Relaxed structures: Tl(0001) on Sb2O3(100) (valentinite structure)

The metal film is strained to fit the substrate, and the learned potential PET-MAD placed it. DFT then relaxed the substrate's upper half and the film's two nearest planes, with the rest of the film rigid.

The interface (48 O, 32 Sb and 48 Tl atoms), relaxed in r2SCAN+rVV10:
128
Lattice="0 10.7791 0 -12.3666 0 0 0 0 31.5656" pbc="T T F"
Sb -10.75 0.977 5.501
Sb -7.805 3.672 5.5
Sb -10.75 6.366 5.501
Sb -7.805 9.061 5.5
O -6.862 1.998 6.046
O -11.693 4.693 6.047
O -6.862 7.388 6.046
O -11.693 10.083 6.047
O -9.131 0.167 6.309
O -9.425 2.862 6.309
O -9.131 5.557 6.309
O -9.425 8.251 6.309
O -11.635 1.888 7.042
O -6.919 4.584 7.04
O -11.635 7.278 7.042
O -6.919 9.974 7.04
Sb -7.651 0.999 7.525
Sb -10.904 3.694 7.527
Sb -7.651 6.388 7.525
Sb -10.904 9.083 7.527
Sb -1.578 1.716 7.853
Sb -4.608 4.412 7.855
Sb -1.578 7.106 7.853
Sb -4.608 9.801 7.855
O -5.47 0.794 8.401
O -0.717 3.489 8.399
O -5.47 6.184 8.401
O -0.717 8.878 8.399
O -3.081 2.593 8.913
O -3.106 5.287 8.916
O -3.081 7.982 8.913
O -3.106 10.677 8.916
O -0.725 0.786 9.392
O -5.461 3.481 9.393
O -0.725 6.176 9.392
O -5.461 8.87 9.393
Sb -4.608 1.731 9.948
Sb -1.575 4.426 9.948
Sb -4.608 7.121 9.948
Sb -1.575 9.816 9.948
Sb -10.73 0.967 10.411
Sb -7.797 3.669 10.416
Sb -10.725 6.361 10.418
Sb -7.801 9.053 10.413
O -6.911 1.923 10.95
O -11.617 4.62 10.95
O -6.91 7.312 10.954
O -11.62 10.007 10.952
O -9.215 0.102 11.434
O -9.312 2.795 11.435
O -9.212 5.491 11.438
O -9.315 8.185 11.435
O -11.641 1.889 11.947
O -6.883 4.582 11.958
O -11.631 7.27 11.965
O -6.889 9.969 11.954
Sb -7.708 0.98 12.507
Sb -10.82 3.676 12.507
Sb -7.704 6.368 12.513
Sb -10.819 9.068 12.511
Sb -1.438 1.693 12.748
Sb -4.707 4.378 12.788
Sb -1.421 7.062 12.773
Sb -4.72 9.762 12.761
O -5.429 0.807 13.232
O -0.725 3.517 13.22
O -0.715 8.893 13.23
O -5.426 6.196 13.263
O -2.915 2.532 13.98
O -3.221 5.224 14
O -2.909 7.927 13.973
O -3.229 10.618 13.971
O -0.662 0.704 14.248
O -5.476 3.385 14.29
O -0.658 6.094 14.295
O -5.474 8.784 14.279
Sb -4.519 1.689 14.789
Sb -1.6 4.398 14.802
Sb -4.511 7.103 14.804
Sb -1.609 9.801 14.782
Tl -12.114 6.907 17.702
Tl -8.792 1.54 17.849
Tl -5.819 3.437 17.78
Tl -5.794 10.445 17.793
Tl -2.636 1.559 17.913
Tl -11.934 3.283 17.882
Tl -8.954 5.151 17.866
Tl -8.95 8.705 17.87
Tl -11.918 10.57 17.878
Tl -2.812 5.146 18.035
Tl -2.773 8.735 18.022
Tl -5.937 6.928 18.067
Tl -4.757 1.549 20.499
Tl -10.971 5.17 20.54
Tl -10.975 8.703 20.539
Tl -7.827 10.514 20.549
Tl -10.9 1.55 20.57
Tl -1.643 3.328 20.571
Tl -7.831 3.362 20.552
Tl -4.783 5.114 20.625
Tl -7.923 6.938 20.63
Tl -1.627 6.937 20.58
Tl -4.787 8.763 20.616
Tl -1.645 10.553 20.57
Tl -8.964 1.552 23.103
Tl -2.781 1.552 23.103
Tl -12.056 3.348 23.103
Tl -5.872 3.348 23.103
Tl -8.964 5.145 23.103
Tl -2.781 5.145 23.103
Tl -12.056 6.941 23.103
Tl -5.872 6.941 23.103
Tl -8.964 8.738 23.103
Tl -2.781 8.738 23.103
Tl -12.056 10.534 23.103
Tl -5.872 10.534 23.103
Tl -11.025 1.552 25.861
Tl -4.842 1.552 25.861
Tl -7.934 3.348 25.861
Tl -1.75 3.348 25.861
Tl -11.025 5.145 25.861
Tl -4.842 5.145 25.861
Tl -7.934 6.941 25.861
Tl -1.75 6.941 25.861
Tl -11.025 8.738 25.861
Tl -4.842 8.738 25.861
Tl -7.934 10.534 25.861
Tl -1.75 10.534 25.861

The strained film alone (48 Tl atoms), relaxed in r2SCAN+rVV10:
48
Lattice="0 10.7791 0 -12.3666 0 0 0 0 31.5656" pbc="T T F"
Tl -12.036 6.9 17.83
Tl -8.858 1.54 17.901
Tl -2.681 1.574 17.924
Tl -11.967 3.304 17.915
Tl -5.807 3.378 17.872
Tl -8.915 5.138 17.906
Tl -8.922 8.725 17.906
Tl -11.969 10.547 17.912
Tl -5.791 10.49 17.87
Tl -2.771 5.163 17.977
Tl -5.871 6.933 17.997
Tl -2.74 8.736 17.969
Tl -4.764 1.546 20.548
Tl -10.936 1.545 20.589
Tl -7.846 3.35 20.575
Tl -1.669 3.348 20.58
Tl -4.776 5.128 20.607
Tl -10.961 5.155 20.567
Tl -7.888 6.939 20.608
Tl -1.652 6.943 20.585
Tl -10.964 8.714 20.563
Tl -4.776 8.747 20.602
Tl -7.839 10.524 20.571
Tl -1.673 10.545 20.579
Tl -8.964 1.552 23.103
Tl -2.781 1.552 23.103
Tl -12.056 3.348 23.103
Tl -5.872 3.348 23.103
Tl -8.964 5.145 23.103
Tl -2.781 5.145 23.103
Tl -12.056 6.941 23.103
Tl -5.872 6.941 23.103
Tl -8.964 8.738 23.103
Tl -2.781 8.738 23.103
Tl -12.056 10.534 23.103
Tl -5.872 10.534 23.103
Tl -11.025 1.552 25.861
Tl -4.842 1.552 25.861
Tl -7.934 3.348 25.861
Tl -1.75 3.348 25.861
Tl -11.025 5.145 25.861
Tl -4.842 5.145 25.861
Tl -7.934 6.941 25.861
Tl -1.75 6.941 25.861
Tl -11.025 8.738 25.861
Tl -4.842 8.738 25.861
Tl -7.934 10.534 25.861
Tl -1.75 10.534 25.861

The substrate's slab alone (48 O and 32 Sb atoms), relaxed in r2SCAN+rVV10:
80
Lattice="0 10.7791 0 -12.3666 0 0 0 0 31.5656" pbc="T T F"
Sb -10.75 0.977 5.501
Sb -7.805 3.672 5.5
Sb -10.75 6.366 5.501
Sb -7.805 9.061 5.5
O -6.862 1.998 6.046
O -11.693 4.693 6.047
O -6.862 7.388 6.046
O -11.693 10.083 6.047
O -9.131 0.167 6.309
O -9.425 2.862 6.309
O -9.131 5.557 6.309
O -9.425 8.251 6.309
O -11.635 1.888 7.042
O -6.919 4.584 7.04
O -11.635 7.278 7.042
O -6.919 9.974 7.04
Sb -7.651 0.999 7.525
Sb -10.904 3.694 7.527
Sb -7.651 6.388 7.525
Sb -10.904 9.083 7.527
Sb -1.578 1.716 7.853
Sb -4.608 4.412 7.855
Sb -1.578 7.106 7.853
Sb -4.608 9.801 7.855
O -5.47 0.794 8.401
O -0.717 3.489 8.399
O -5.47 6.184 8.401
O -0.717 8.878 8.399
O -3.081 2.593 8.913
O -3.106 5.287 8.916
O -3.081 7.982 8.913
O -3.106 10.677 8.916
O -0.725 0.786 9.392
O -5.461 3.481 9.393
O -0.725 6.176 9.392
O -5.461 8.87 9.393
Sb -4.608 1.731 9.948
Sb -1.575 4.426 9.948
Sb -4.608 7.121 9.948
Sb -1.575 9.816 9.948
Sb -10.748 0.967 10.378
Sb -7.804 3.66 10.38
Sb -10.748 6.356 10.378
Sb -7.804 9.049 10.38
O -6.918 1.918 10.925
O -11.635 4.613 10.921
O -6.918 7.307 10.925
O -11.635 10.003 10.921
O -9.229 0.095 11.398
O -9.325 2.79 11.396
O -9.229 5.484 11.398
O -9.325 8.18 11.396
O -11.656 1.887 11.918
O -6.899 4.579 11.921
O -11.656 7.276 11.918
O -6.899 9.968 11.921
Sb -7.726 0.972 12.475
Sb -10.826 3.668 12.472
Sb -7.726 6.361 12.475
Sb -10.826 9.058 12.472
Sb -1.46 1.678 12.742
Sb -4.728 4.371 12.743
Sb -1.46 7.068 12.742
Sb -4.728 9.76 12.743
O -5.45 0.791 13.238
O -0.739 3.489 13.235
O -5.45 6.181 13.238
O -0.739 8.878 13.235
O -2.94 2.514 13.966
O -3.25 5.209 13.968
O -2.94 7.904 13.966
O -3.25 10.598 13.968
O -0.684 0.675 14.227
O -5.504 3.368 14.229
O -0.684 6.065 14.227
O -5.504 8.758 14.229
Sb -4.554 1.7 14.778
Sb -1.633 4.397 14.777
Sb -4.554 7.09 14.778
Sb -1.633 9.786 14.777

The strained film alone (48 Tl atoms), relaxed in r2SCAN+rVV10:
48
Lattice="0 10.7791 0 -12.3666 0 0 0 0 31.5656" pbc="T T F"
Tl -8.415 1.476 17.242
Tl -2.232 1.476 17.242
Tl -11.507 3.273 17.242
Tl -5.323 3.273 17.242
Tl -8.415 5.069 17.242
Tl -2.232 5.069 17.242
Tl -11.507 6.866 17.242
Tl -5.323 6.866 17.242
Tl -8.415 8.662 17.242
Tl -2.232 8.662 17.242
Tl -11.507 10.459 17.242
Tl -5.323 10.459 17.242
Tl -10.514 1.474 19.893
Tl -4.331 1.474 19.893
Tl -7.422 3.271 19.894
Tl -1.239 3.271 19.893
Tl -10.514 5.067 19.893
Tl -4.331 5.067 19.894
Tl -7.422 6.864 19.894
Tl -1.239 6.864 19.894
Tl -10.514 8.66 19.893
Tl -4.331 8.66 19.893
Tl -7.422 10.457 19.894
Tl -1.239 10.457 19.893
Tl -8.489 1.476 22.404
Tl -2.306 1.476 22.404
Tl -11.581 3.273 22.404
Tl -5.397 3.273 22.404
Tl -8.489 5.069 22.404
Tl -2.306 5.069 22.404
Tl -11.581 6.866 22.404
Tl -5.397 6.866 22.404
Tl -8.489 8.662 22.404
Tl -2.306 8.662 22.404
Tl -11.581 10.459 22.404
Tl -5.397 10.459 22.404
Tl -10.55 1.476 25.162
Tl -4.367 1.476 25.162
Tl -7.458 3.273 25.162
Tl -1.275 3.273 25.162
Tl -10.55 5.069 25.162
Tl -4.367 5.069 25.162
Tl -7.458 6.866 25.162
Tl -1.275 6.866 25.162
Tl -10.55 8.662 25.162
Tl -4.367 8.662 25.162
Tl -7.458 10.459 25.162
Tl -1.275 10.459 25.162
